Relaxed structures from a DFT study of B on Al's site in InAl7N8 (Cm)

They can include metastable forms and reference structures, such as a clean host or a free molecule. Learned potentials proposed many of the starting structures, and made any amorphous part.

A periodic cell (Al27BIn4N32), relaxed in r2SCAN:
64
Lattice="-5.0701 6.3149 5.4776 5.0701 6.3149 -5.4776 -5.1002 6.3149 -5.4806" pbc="T T T"
Al -0.099 11.05 -8.193
N -0.735 9.462 -7.438
Al -2.616 9.517 -7.287
B -2.498 12.63 -7.285
N -0.814 12.63 -7.305
Al -2.616 15.743 -7.286
N -2.909 12.63 -5.693
N -2.967 6.316 -5.465
N 1.91 6.315 -5.461
In 0 9.461 -5.483
In -5.033 12.63 -5.52
Al -0.101 12.631 -5.465
Al -0.041 6.316 -5.438
N 2.113 9.443 -5.449
Al -5.128 9.472 -5.442
N -3.173 9.465 -5.447
Al -5.128 15.789 -5.442
N -3.173 15.796 -5.447
Al -2.54 11.059 -4.589
Al -2.541 14.201 -4.589
Al 2.544 7.847 -4.486
Al -2.55 7.893 -4.503
N -5.756 8 -4.473
N -5.751 10.96 -4.485
N -0.674 11.155 -4.475
N -5.752 14.3 -4.485
N -5.756 17.261 -4.474
N -0.656 7.782 -4.439
N -3.184 11.047 -2.756
N -3.184 14.214 -2.756
N -3.233 4.729 -2.695
Al 0.016 4.795 -2.693
Al 0.016 7.836 -2.693
Al -5.169 7.896 -2.714
N -3.233 7.903 -2.695
Al -5.106 11.039 -2.738
Al -0.02 11.062 -2.732
Al -5.106 14.222 -2.738
N 1.972 4.927 -2.602
N 1.972 7.705 -2.604
N -5.806 9.484 -1.96
N -0.712 12.63 -1.967
N -0.753 6.315 -1.947
Al -2.51 3.154 -1.83
N -0.573 3.173 -1.823
Al -2.623 6.316 -1.816
Al -2.509 9.477 -1.83
N -0.573 9.459 -1.823
Al -7.588 12.63 -1.828
N -5.667 12.631 -1.819
Al -2.605 12.63 -1.841
N -3.2 6.315 0.019
In -5.07 9.485 -0.006
N -2.958 9.503 0.028
In -10.15 12.63 -0.015
Al -2.538 4.737 0.946
Al -2.539 7.895 0.946
N -5.745 7.792 1.003
Al -7.62 11.053 0.975
Al -2.526 11.098 0.992
N -5.726 11.164 1.039
Al -5.09 7.884 2.746
N -3.171 4.727 2.763
N -3.171 7.904 2.763

A periodic cell (Al27BIn4N32, charge +2), relaxed in r2SCAN:
64
Lattice="-5.0701 6.3149 5.4776 5.0701 6.3149 -5.4776 -5.1002 6.3149 -5.4806" pbc="T T T"
Al -0.105 11.051 -8.178
N -0.751 9.458 -7.423
N -0.789 12.628 -7.249
Al -2.527 9.194 -7.118
B -2.377 12.629 -7.147
N -2.885 12.627 -5.653
N -2.958 6.313 -5.462
Al -0.043 6.312 -5.465
In 0.035 9.46 -5.455
In -5.022 12.628 -5.512
N -3.178 9.446 -5.42
N 2.136 9.426 -5.431
Al -5.14 9.471 -5.429
Al -0.069 12.628 -5.417
Al -5.14 15.784 -5.428
N -3.178 15.808 -5.419
Al 2.567 7.777 -4.586
Al -2.521 11.049 -4.571
Al -2.521 14.205 -4.571
Al -2.554 7.866 -4.452
N -5.759 7.986 -4.46
N -5.738 10.958 -4.478
N -0.663 11.142 -4.465
N -5.738 14.297 -4.478
N -5.76 17.268 -4.46
N -0.662 7.771 -4.449
N 1.877 5.486 -2.77
N 1.878 7.143 -2.77
N -3.167 11.028 -2.761
N -3.168 14.226 -2.76
N -3.25 4.722 -2.667
Al -0.07 4.85 -2.695
Al -0.07 7.776 -2.695
Al -5.175 7.889 -2.701
N -3.25 7.903 -2.667
Al -5.077 11.043 -2.749
Al -0.028 11.055 -2.726
Al -5.078 14.212 -2.749
N -0.704 12.627 -1.967
N -0.829 6.313 -1.9
N -5.821 9.482 -1.946
Al -2.594 12.627 -1.884
Al -2.497 3.154 -1.823
N -0.533 3.196 -1.824
Al -2.673 6.312 -1.771
N -0.533 9.429 -1.823
Al -2.497 9.471 -1.822
Al -7.573 12.626 -1.824
N -5.669 12.628 -1.833
Al -7.598 9.744 -1.641
N -3.173 12.628 -0.083
In -5.036 9.48 0.022
N -2.935 9.514 0.048
In -10.133 12.627 -0.018
N -3.198 6.313 0.06
Al -2.516 4.735 0.947
Al -2.516 7.891 0.947
Al -2.504 11.164 0.893
N -5.733 7.799 1.013
Al -7.624 11.074 1.025
N -5.732 11.169 1.029
N -3.175 4.755 2.764
Al -5.098 7.884 2.752
N -3.175 7.87 2.765

A periodic cell (Al27BIn4N32, charge -2), relaxed in r2SCAN:
64
Lattice="-5.0701 6.3149 5.4776 5.0701 6.3149 -5.4776 -5.1002 6.3149 -5.4806" pbc="T T T"
Al 0.056 11.028 -8.204
B -2.846 12.631 -7.462
N -0.733 9.5 -7.432
Al -2.625 9.563 -7.298
Al -2.625 15.698 -7.298
N -2.46 12.631 -6.111
In -5.07 6.316 -5.472
N -2.96 6.316 -5.456
N 1.922 6.315 -5.472
N -3.177 9.502 -5.468
In -0.026 9.502 -5.466
Al -0.1 12.63 -5.475
N -3.177 15.76 -5.467
Al -0.026 6.316 -5.444
Al -5.129 9.484 -5.424
N 2.085 9.455 -5.445
Al -5.129 15.777 -5.424
In -4.926 12.63 -5.309
Al -2.62 11.192 -4.653
Al -2.62 14.068 -4.654
N -0.647 7.779 -4.456
Al -2.52 7.93 -4.533
Al 2.536 7.862 -4.517
N -5.751 7.993 -4.453
N -5.751 17.267 -4.452
N -5.824 10.877 -4.429
N -0.716 11.173 -4.441
N -5.824 14.384 -4.429
N -3.096 4.629 -2.754
N -3.097 8.002 -2.754
Al -0.086 4.814 -2.665
N 1.884 4.937 -2.697
N 1.883 7.694 -2.699
Al -0.086 7.817 -2.665
Al -5.015 7.918 -2.727
Al -5.091 11.029 -2.736
N -3.174 11.029 -2.693
Al -0.034 11.062 -2.719
Al -5.091 14.232 -2.736
N -3.174 14.231 -2.694
N -5.803 9.446 -1.954
Al -2.611 12.63 -1.853
N -0.709 12.63 -1.943
Al -2.479 3.129 -1.817
N -0.561 3.159 -1.796
N -5.004 6.316 -1.844
Al -2.84 6.315 -1.772
N -0.792 6.315 -1.822
Al -2.48 9.501 -1.816
N -0.561 9.472 -1.796
Al -7.595 12.63 -1.823
N -5.676 12.631 -1.811
In -5.096 9.444 0.011
N -2.985 9.492 0.034
N -3.163 6.316 0.155
Al -7.589 11.016 0.944
Al -2.551 4.735 0.982
N -5.786 7.773 1.036
Al -2.55 7.896 0.982
Al -2.533 11.085 0.961
N -5.717 11.167 1.022
N -3.19 4.71 2.801
Al -5.104 7.884 2.759
N -3.19 7.921 2.801

A periodic cell (Al27BIn4N32), relaxed in r2SCAN:
64
Lattice="-5.0701 6.3149 5.4776 5.0701 6.3149 -5.4776 -5.1002 6.3149 -5.4806" pbc="T T T"
Al -0.041 11.033 -8.201
N -0.733 9.471 -7.436
Al -2.614 9.432 -7.265
Al -2.52 12.633 -7.314
N -0.586 12.647 -7.306
Al -2.626 15.787 -7.315
In -5.034 6.343 -5.462
In -0.057 9.44 -5.458
N 2.062 9.476 -5.453
In -5.087 12.625 -5.492
N -2.969 12.599 -5.471
N -3.162 15.824 -5.453
Al -0.106 6.337 -5.422
N 1.862 6.327 -5.431
N -2.921 6.499 -5.355
Al -5.076 9.429 -5.411
Al -0.033 12.634 -5.448
Al -5.124 15.8 -5.45
N -3.084 9.287 -5.346
N -0.895 7.796 -4.46
B -2.503 7.862 -4.522
Al 2.516 7.897 -4.52
N -5.797 7.995 -4.472
N -5.746 10.924 -4.475
Al -2.536 11.003 -4.508
N -0.658 11.168 -4.458
Al -2.551 14.207 -4.522
N -5.745 14.322 -4.472
N -5.759 17.272 -4.476
N -3.117 7.898 -2.933
Al -5.065 7.908 -2.777
N -3.195 4.712 -2.711
Al -0.013 4.74 -2.708
N 1.905 4.727 -2.689
Al -0.086 7.881 -2.742
N 1.845 7.877 -2.723
Al -5.111 11.036 -2.723
N -3.195 11.041 -2.712
Al -0.015 11.083 -2.71
Al -5.1 14.23 -2.724
N -3.184 14.227 -2.708
N -0.718 6.306 -1.965
N -5.794 9.453 -1.979
Al -2.604 6.326 -1.884
Al -2.503 9.458 -1.891
N -0.72 12.633 -1.928
Al -2.509 3.16 -1.804
N -0.574 3.153 -1.785
N -0.587 9.481 -1.822
N -5.674 12.636 -1.812
Al -2.618 12.63 -1.806
Al -7.584 12.682 -1.78
N -3.146 6.333 -0.006
In -5.08 9.473 -0.014
N -2.962 9.462 -0.037
Al -2.529 7.9 0.944
Al -2.547 11.046 0.948
Al -2.538 4.746 0.954
N -5.742 7.785 1.015
Al -7.614 11.105 0.976
N -5.738 11.155 1.024
N -3.161 4.789 2.799
Al -5.097 7.876 2.763
N -3.179 7.878 2.757

A periodic cell (Al27BIn4N32, charge +2), relaxed in r2SCAN:
64
Lattice="-5.0701 6.3149 5.4776 5.0701 6.3149 -5.4776 -5.1002 6.3149 -5.4806" pbc="T T T"
Al -0.045 11.032 -8.184
Al -2.632 9.459 -7.426
N -0.749 9.462 -7.437
Al -2.504 12.614 -7.319
N -0.571 12.634 -7.307
Al -2.587 15.792 -7.291
Al 2.526 9.41 -7.224
N -3.288 9.223 -5.619
In -4.955 6.428 -5.451
N -2.976 7.654 -5.531
In -0.092 9.392 -5.454
N -2.98 12.507 -5.488
In -5.092 12.591 -5.451
Al -0.035 12.599 -5.452
Al -0.074 6.303 -5.42
N 1.856 6.314 -5.436
N 2.03 9.453 -5.405
N -3.17 15.703 -5.442
Al -5.12 15.783 -5.443
Al 2.501 7.871 -4.486
N -5.823 7.998 -4.45
Al -2.53 10.977 -4.497
Al -2.549 14.084 -4.522
N -5.744 14.313 -4.469
N -5.668 17.312 -4.496
N -5.78 10.916 -4.448
N -0.66 11.118 -4.442
N -0.816 7.72 -4.319
B -2.289 7.752 -4.187
N -3.05 7.863 -2.878
N 1.903 4.755 -2.763
Al -5.077 7.904 -2.766
N -3.206 4.67 -2.66
Al -0.015 4.745 -2.702
N 1.89 7.878 -2.676
Al -5.116 11.024 -2.71
N -3.188 11.009 -2.723
Al 0 11.081 -2.68
Al -5.095 14.224 -2.725
N -3.189 14.19 -2.71
Al 0.001 7.864 -2.627
N -5.765 9.449 -1.954
N -0.699 6.285 -1.924
Al -2.457 9.473 -1.857
N -0.696 12.638 -1.908
Al -7.565 12.847 -1.894
N -0.64 3.149 -1.83
Al -2.57 6.267 -1.818
N -0.556 9.477 -1.799
N -5.695 12.646 -1.778
Al -2.599 12.61 -1.797
Al -0.136 3.123 0.025
N -3.156 6.309 0.003
In -5.035 9.437 -0.011
N -2.929 9.484 -0.039
Al -2.521 7.895 0.886
Al -2.493 11.075 0.915
Al -2.563 4.747 0.991
N -5.757 7.753 0.991
N -5.81 11.144 1.008
Al -7.549 10.643 1.179
N -3.218 7.931 2.628
Al -5.122 7.876 2.731
N -3.147 4.837 2.876

A periodic cell (Al27BIn4N32, charge +4), relaxed in r2SCAN:
64
Lattice="-5.0701 6.3149 5.4776 5.0701 6.3149 -5.4776 -5.1002 6.3149 -5.4806" pbc="T T T"
Al -0.034 11.04 -8.19
Al -2.586 9.472 -7.565
N -0.717 9.451 -7.433
Al 2.499 9.388 -7.331
Al -2.496 12.6 -7.314
N -0.572 12.619 -7.305
Al -2.585 15.752 -7.302
N -2.985 9.408 -5.642
N 1.831 6.307 -5.455
In -5.002 6.374 -5.501
In -0.025 9.388 -5.455
N -2.962 12.55 -5.49
Al -0.028 12.613 -5.461
N -3.171 15.714 -5.461
Al -0.105 6.273 -5.423
N 2.177 9.414 -5.444
In -5.065 12.583 -5.448
Al -5.117 15.762 -5.441
N -3.007 8.235 -5.211
Al 2.492 7.784 -4.466
Al -2.454 11.101 -4.47
N -0.599 11.113 -4.457
Al -2.539 14.117 -4.539
N -5.756 14.296 -4.47
N -5.679 17.29 -4.495
N -5.786 7.944 -4.442
N -5.821 10.948 -4.425
N -0.861 7.719 -4.314
B -2.271 7.881 -3.956
N 1.907 4.757 -2.786
N -3.202 4.67 -2.677
Al -0.01 4.734 -2.71
N -3.06 7.841 -2.738
N 1.887 7.85 -2.69
Al -5.078 7.882 -2.728
Al -5.093 10.987 -2.716
N -3.172 11 -2.731
Al -0.01 11.039 -2.686
Al -5.095 14.202 -2.742
N -3.198 14.166 -2.735
Al 0.005 7.835 -2.598
Al -7.519 12.657 -2.151
N -5.766 9.432 -1.959
N -0.691 6.258 -1.912
N -0.696 12.615 -1.936
N -0.638 3.129 -1.843
Al -2.552 6.227 -1.778
Al -2.451 9.494 -1.801
N -0.561 9.455 -1.795
N -5.708 12.62 -1.786
Al -2.612 12.607 -1.804
Al -0.689 3.141 0.022
N -3.164 6.296 0.014
In -5.051 9.44 -0.006
N -2.945 9.482 -0.009
Al -2.522 7.883 0.865
Al -2.511 11.076 0.898
Al -2.61 4.759 0.974
N -5.747 7.754 0.996
N -5.814 11.137 1.012
Al -7.564 10.681 1.139
Al -5.114 7.858 2.728
N -3.195 7.876 2.673
N -3.174 4.741 2.807

A periodic cell (Al27BIn4N32, charge -2), relaxed in r2SCAN:
64
Lattice="-5.0701 6.3149 5.4776 5.0701 6.3149 -5.4776 -5.1002 6.3149 -5.4806" pbc="T T T"
Al -0.04 11.044 -8.206
N -0.763 9.53 -7.437
Al -2.647 9.536 -7.286
N -0.601 12.649 -7.325
Al -2.522 12.653 -7.338
Al -2.619 15.806 -7.32
N -3.315 9.705 -5.586
N 2.271 9.643 -5.535
Al -0.049 12.608 -5.468
N -2.928 12.691 -5.489
Al -5.118 15.806 -5.45
N -3.157 15.824 -5.462
Al -0.033 6.456 -5.419
In 0.012 9.246 -5.424
In -5.025 12.642 -5.437
N -3.03 6.41 -5.322
Al 2.4 7.992 -4.603
Al -2.543 11.035 -4.593
N -5.852 8.056 -4.497
N -0.647 11.11 -4.513
Al -2.527 14.238 -4.529
N -5.737 17.278 -4.491
N -5.758 11.012 -4.414
N -5.733 14.347 -4.447
B -2.505 7.358 -4.19
N -1.112 7.456 -4.205
N -3.213 7.824 -2.853
N 1.908 4.797 -2.789
Al -5.139 7.914 -2.8
Al -0.021 11.06 -2.759
N -3.189 4.726 -2.733
Al 0.002 4.766 -2.746
Al -0.056 7.869 -2.732
N 1.871 7.901 -2.716
N -3.181 11.038 -2.743
Al -5.102 11.063 -2.706
N -3.181 14.241 -2.725
Al -5.111 14.27 -2.663
N -5.789 9.472 -1.972
N -0.705 12.634 -1.984
N -0.58 3.166 -1.894
N -0.687 6.286 -1.881
Al -2.506 9.445 -1.919
Al -2.481 3.192 -1.846
Al -2.581 6.284 -1.82
N -0.591 9.471 -1.824
N -5.696 12.646 -1.793
Al -2.599 12.632 -1.848
Al -7.598 12.702 -1.745
N -2.942 9.457 -0.058
In -0.033 0.077 0.004
Al -0.067 3.226 0.016
N -3.163 6.367 0.018
In -5.053 9.478 -0.017
N -3.125 12.607 -0.009
Al -2.515 11.057 0.903
Al -2.517 4.812 0.962
N -5.721 7.78 0.993
Al -2.512 7.914 0.953
Al -7.594 11.073 0.968
N -5.712 11.167 0.973
Al -5.075 7.89 2.735
N -3.174 4.807 2.81
N -3.163 7.903 2.764

A periodic cell (Al27BIn4N32, charge -1, atomic moments summing to 0.6 μB), relaxed in r2SCAN:
64
Lattice="-5.0701 6.3149 5.4776 5.0701 6.3149 -5.4776 -5.1002 6.3149 -5.4806" pbc="T T T"
Al -0.044 11.047 -8.212
N -0.77 9.518 -7.462
Al -2.652 9.532 -7.301
Al -2.527 12.657 -7.341
N -0.595 12.656 -7.325
Al -2.618 15.807 -7.318
N -3.266 9.684 -5.572
N 1.904 6.327 -5.469
In -5.069 6.386 -5.477
In -0.084 9.312 -5.456
Al -5.111 9.526 -5.464
N 2.124 9.559 -5.478
Al -0.054 12.621 -5.461
N -2.949 12.694 -5.498
N -3.165 15.828 -5.461
Al -0.052 6.374 -5.442
In -5.052 12.633 -5.448
Al -5.127 15.805 -5.448
N -2.951 6.43 -5.3
Al 2.485 7.952 -4.567
Al -2.55 11.058 -4.584
N -5.807 8.049 -4.502
N -0.656 11.132 -4.494
Al -2.539 14.239 -4.53
N -5.742 14.339 -4.453
N -5.738 17.292 -4.498
N -5.783 10.978 -4.446
N -0.979 7.599 -4.301
B -2.418 7.416 -4.226
N -3.141 7.825 -2.885
N 1.898 4.796 -2.784
Al -5.1 7.911 -2.802
N -3.196 4.712 -2.714
Al -0.009 4.757 -2.735
Al -0.055 7.864 -2.691
N 1.86 7.908 -2.738
Al -5.11 11.048 -2.728
N -3.188 11.043 -2.743
Al -0.023 11.075 -2.74
N -3.187 14.238 -2.726
Al -5.109 14.26 -2.683
N -5.783 9.461 -1.979
N -0.714 12.637 -1.959
N -0.605 3.168 -1.852
N -0.705 6.289 -1.905
Al -2.495 9.459 -1.914
Al -2.516 3.168 -1.814
Al -2.591 6.277 -1.817
N -0.585 9.477 -1.824
N -5.689 12.635 -1.808
Al -2.613 12.639 -1.84
Al -7.587 12.703 -1.758
N -2.945 9.464 -0.058
N -3.17 6.355 0.017
In -5.059 9.475 -0.02
Al -2.522 11.067 0.907
Al -2.549 4.785 0.968
N -5.732 7.788 1
Al -2.522 7.913 0.953
Al -7.601 11.054 0.984
N -5.726 11.162 0.988
Al -5.094 7.892 2.747
N -3.175 4.809 2.817
N -3.178 7.903 2.767

A periodic cell (Al27BIn4N32, charge +1, atomic moments summing to 0.5 μB), relaxed in r2SCAN:
64
Lattice="-5.0701 6.3149 5.4776 5.0701 6.3149 -5.4776 -5.1002 6.3149 -5.4806" pbc="T T T"
Al -0.045 11.019 -8.191
Al -2.632 9.463 -7.407
N -0.745 9.452 -7.428
Al 2.53 9.42 -7.266
Al -2.508 12.608 -7.317
N -0.573 12.625 -7.305
Al -2.597 15.784 -7.299
N -3.271 9.398 -5.594
N -2.94 7.849 -5.526
N -2.977 12.534 -5.483
N -3.175 15.692 -5.451
Al -0.074 6.289 -5.412
N 1.855 6.307 -5.439
In -4.814 6.359 -5.439
In -0.079 9.383 -5.446
N 2.049 9.436 -5.429
In -5.086 12.582 -5.447
Al -0.041 12.594 -5.446
Al -5.125 15.77 -5.431
Al 2.533 7.853 -4.508
N -5.782 7.959 -4.476
Al -2.54 10.985 -4.512
Al -2.555 14.117 -4.521
N -5.756 14.294 -4.462
N -5.711 17.278 -4.482
N -5.788 10.908 -4.443
N -0.663 11.113 -4.442
N -0.807 7.712 -4.304
B -2.28 7.789 -4.18
N -3.046 7.868 -2.865
N 1.897 4.752 -2.766
Al -5.074 7.893 -2.775
N -3.205 4.671 -2.682
Al -0.029 4.727 -2.716
N 1.9 7.868 -2.694
Al -5.123 11.021 -2.703
N -3.19 11.014 -2.719
Al 0 11.071 -2.681
Al -5.103 14.21 -2.718
N -3.192 14.177 -2.707
Al 0.01 7.849 -2.619
N -5.768 9.436 -1.958
N -0.698 6.272 -1.918
N -0.681 12.623 -1.886
N -0.633 3.138 -1.827
Al -2.572 6.254 -1.823
Al -2.463 9.474 -1.849
N -0.56 9.462 -1.794
N -5.711 12.639 -1.767
Al -2.583 12.606 -1.789
Al -7.6 12.812 -1.831
Al -0.121 3.121 0.024
N -3.161 6.3 0.001
In -5.068 9.437 0.007
N -2.952 9.47 -0.036
Al -2.535 7.884 0.9
Al -2.505 11.063 0.915
Al -2.567 4.731 0.983
N -5.759 7.741 1.005
Al -7.649 10.838 1.036
N -5.814 11.139 1.01
Al -5.118 7.861 2.747
N -3.214 7.917 2.652
N -3.153 4.805 2.833

A periodic cell (Al27BIn4N32, charge +3, atomic moments summing to 0.7 μB), relaxed in r2SCAN:
64
Lattice="-5.0701 6.3149 5.4776 5.0701 6.3149 -5.4776 -5.1002 6.3149 -5.4806" pbc="T T T"
Al -0.018 11.052 -8.189
N -0.735 9.455 -7.419
Al -2.621 9.435 -7.277
Al -2.476 12.607 -7.279
N -0.556 12.654 -7.293
In -0.015 9.496 -5.51
In -5.105 12.614 -5.466
N -2.986 12.616 -5.469
N -3.158 15.793 -5.457
N 1.832 6.344 -5.418
In -4.997 6.353 -5.447
N 2.068 9.451 -5.448
Al -5.107 15.821 -5.397
N -3.172 9.399 -5.269
N -1.901 7.272 -4.958
Al 2.526 7.882 -4.513
N -5.78 7.995 -4.469
N -5.779 10.939 -4.474
Al -2.544 11.097 -4.467
Al -2.542 14.194 -4.518
N -5.735 14.33 -4.475
N -5.735 17.301 -4.458
N -0.662 11.129 -4.449
B -2.806 8.304 -4.319
N -3.168 8.035 -2.899
N -3.171 4.733 -2.72
N 1.927 4.737 -2.665
Al 0.02 4.751 -2.711
Al -5.139 7.942 -2.739
N 1.929 7.89 -2.692
Al -5.075 11.029 -2.748
N -3.168 11.084 -2.69
Al 0.002 11.099 -2.698
Al -5.066 14.227 -2.744
N -3.164 14.248 -2.708
Al 0.13 7.919 -2.364
N -0.711 6.359 -2.019
N -5.776 9.493 -1.951
Al -7.531 12.625 -1.957
Al -2.604 6.353 -1.897
N -5.646 12.622 -1.886
N -0.69 12.639 -1.897
Al -2.494 3.163 -1.82
N -0.563 3.175 -1.784
Al -7.645 9.516 -1.817
N -0.578 9.508 -1.8
Al -2.494 9.552 -1.817
Al -2.597 12.67 -1.796
Al -5.143 12.468 -0.087
Al -5.074 6.321 0.028
N -3.131 6.344 -0.022
In -5.044 9.414 0.002
N -2.94 9.489 -0.001
N -7.835 12.611 -0.027
Al -0.073 3.153 0.064
Al -2.551 4.754 0.938
Al -2.513 7.915 0.942
N -5.735 7.751 1.035
Al -7.557 10.95 1
N -5.704 11.119 1.028
Al -2.536 11.061 0.979
N -3.168 4.763 2.756
Al -5.084 7.879 2.776
N -3.164 7.875 2.768

A periodic cell (Al27BIn4N32), relaxed in r2SCAN:
64
Lattice="-5.0701 6.3149 5.4776 5.0701 6.3149 -5.4776 -5.1002 6.3149 -5.4806" pbc="T T T"
Al -0.036 11.087 -8.219
N -0.726 9.507 -7.434
N -0.541 12.816 -7.402
Al -2.622 9.484 -7.296
Al -2.483 12.671 -7.33
Al -2.577 15.744 -7.334
N -2.989 6.31 -5.467
In 0.01 9.459 -5.471
N 2.138 9.451 -5.451
N -2.958 12.634 -5.494
N -3.151 15.783 -5.478
Al -0.04 6.313 -5.426
N 1.93 6.333 -5.433
In -5.102 6.35 -5.434
Al -5.114 9.459 -5.376
N -3.17 9.481 -5.444
N -0.718 7.782 -4.459
Al -2.61 7.893 -4.507
Al 2.581 7.893 -4.468
N -5.757 10.957 -4.469
Al -2.534 11.062 -4.531
N -0.648 11.187 -4.491
Al -2.548 14.209 -4.522
N -5.746 14.317 -4.474
N -5.76 17.251 -4.479
N -5.676 7.999 -4.247
N -3.194 4.711 -2.715
Al -0.031 4.751 -2.713
N 1.899 4.772 -2.703
B -5.093 7.941 -2.747
N -3.408 7.92 -2.724
Al -0.041 7.876 -2.727
N 1.86 7.875 -2.713
Al -5.092 10.982 -2.738
N -3.182 11.044 -2.721
Al -0.018 11.069 -2.722
Al -5.109 14.229 -2.721
N -3.19 14.226 -2.71
N -5.713 9.281 -2.066
N -0.777 6.324 -1.978
N -0.707 12.635 -1.934
N -0.575 3.146 -1.771
Al -2.501 3.155 -1.816
Al -2.685 6.337 -1.842
Al -2.563 9.459 -1.838
N -0.627 9.466 -1.834
Al -7.588 12.621 -1.817
N -5.661 12.595 -1.81
Al -2.604 12.634 -1.817
In -5.084 9.445 -0.061
N -3.159 6.32 0.028
In 0.017 6.316 -0.034
Al -5.105 6.363 -0.002
N -2.972 9.472 0.007
Al -0.024 9.474 0.018
Al -2.534 4.741 0.954
N -5.74 7.794 1.027
Al -2.53 7.897 0.956
Al -7.621 11.045 0.95
Al -2.541 11.047 0.957
N -5.733 11.133 1.002
N -3.153 4.732 2.775
Al -5.079 7.879 2.767
N -3.159 7.877 2.773

A periodic cell (Al27BIn4N32, charge +2), relaxed in r2SCAN:
64
Lattice="-5.0701 6.3149 5.4776 5.0701 6.3149 -5.4776 -5.1002 6.3149 -5.4806" pbc="T T T"
Al -0.055 11.04 -8.216
N -0.627 12.786 -7.456
N -0.753 9.473 -7.432
Al -2.652 9.48 -7.292
Al -2.582 12.659 -7.32
Al -3.392 15.809 -7.263
In -0.001 9.454 -5.484
N -2.993 12.652 -5.491
N -2.996 6.333 -5.443
N 1.888 6.33 -5.435
Al -5.157 9.425 -5.376
N -3.214 9.492 -5.433
N 2.115 9.462 -5.441
N -3.233 15.799 -5.412
Al -5.194 15.772 -5.319
Al -2.524 11.08 -4.565
N -0.659 11.198 -4.552
N -0.739 7.766 -4.476
Al -2.611 7.944 -4.533
Al 2.475 7.881 -4.492
Al -2.565 14.225 -4.52
N -5.768 10.891 -4.408
N -5.764 14.257 -4.443
N -5.789 17.272 -4.449
N -5.801 7.898 -4.282
B -5.422 7.673 -2.869
Al -0.098 7.81 -2.759
Al -4.882 10.95 -2.8
Al -0.073 11.197 -2.797
Al -0.055 4.717 -2.727
N -3.219 4.758 -2.701
N 1.86 4.772 -2.691
N 1.81 7.884 -2.706
N -3.029 11.108 -2.72
Al -5.111 14.191 -2.705
N -3.203 14.26 -2.709
N -3.235 8.13 -2.605
N -4.652 8.851 -2.332
N -0.805 6.3 -1.975
N -0.724 12.699 -1.944
N -0.603 3.15 -1.768
Al -2.523 3.179 -1.808
Al -2.688 6.341 -1.781
N -0.432 9.504 -1.806
Al -2.377 9.605 -1.752
N -5.641 12.5 -1.825
Al -7.579 12.614 -1.812
Al -2.601 12.707 -1.805
In -4.995 9.403 -0.14
N -3.179 6.325 0.048
In -0.017 6.266 -0.013
Al -5.112 6.377 -0.014
N -2.883 9.5 0.047
Al -5.128 12.589 0.03
In 0 12.605 -0.002
Al -2.548 4.73 0.985
N -5.747 7.822 0.982
Al -2.535 7.893 0.986
Al -7.629 11.054 0.96
N -5.736 11.068 0.953
Al -2.56 11.081 0.992
N -3.223 4.779 2.771
Al -5.083 7.92 2.75
N -3.169 7.874 2.785

A periodic cell (Al27BIn4N32, charge +4), relaxed in r2SCAN:
64
Lattice="-5.0701 6.3149 5.4776 5.0701 6.3149 -5.4776 -5.1002 6.3149 -5.4806" pbc="T T T"
Al -0.068 11.007 -8.224
N -0.773 9.501 -7.41
N -0.684 12.71 -7.44
Al -2.664 9.485 -7.298
Al -2.632 12.639 -7.307
Al -3.364 15.813 -7.265
N -3.02 6.31 -5.466
In 0.009 9.48 -5.48
N -3.001 12.639 -5.475
Al -0.061 12.671 -5.478
Al -0.041 6.312 -5.435
N 1.895 6.339 -5.431
Al -5.156 9.441 -5.363
N -3.219 9.47 -5.41
N 2.127 9.466 -5.437
N -3.225 15.794 -5.417
Al -5.168 15.782 -5.327
Al -2.537 7.891 -4.664
Al -2.542 11.068 -4.553
N -0.715 7.786 -4.469
Al 2.449 7.888 -4.474
N -0.679 11.197 -4.524
Al -2.568 14.224 -4.528
N -5.795 17.275 -4.459
N -5.763 10.914 -4.384
N -5.779 14.282 -4.448
N -5.811 7.91 -4.241
B -5.444 7.468 -2.915
Al -0.044 11.205 -2.796
Al -4.943 11.344 -2.831
N -3.226 4.713 -2.718
Al -0.043 4.698 -2.738
N 1.849 4.765 -2.694
Al -0.097 7.833 -2.749
N 1.802 7.88 -2.692
N -3.121 11.112 -2.695
Al -5.125 14.276 -2.707
N -3.215 14.258 -2.72
N -3.19 8.216 -2.643
N -4.405 8.363 -2.327
N -0.777 6.291 -1.979
N -0.739 12.701 -1.961
Al -2.517 3.137 -1.804
N -0.604 3.153 -1.756
N -0.431 9.526 -1.804
Al -7.614 12.648 -1.827
N -5.686 12.657 -1.79
Al -2.604 12.734 -1.793
Al -2.576 6.102 -1.708
Al -2.322 9.716 -1.706
In -5.009 9.443 -0.115
N -3.184 6.315 0.03
In -0.008 6.306 -0.018
N -2.917 9.509 0.026
In -0.021 12.603 -0.024
Al -7.637 11.041 0.938
N -5.745 11.103 0.946
Al -2.55 4.721 1.005
N -5.746 7.834 0.953
Al -2.548 7.901 0.975
Al -2.567 11.088 0.997
Al -5.091 7.93 2.739
N -3.208 4.789 2.775
N -3.189 7.89 2.769
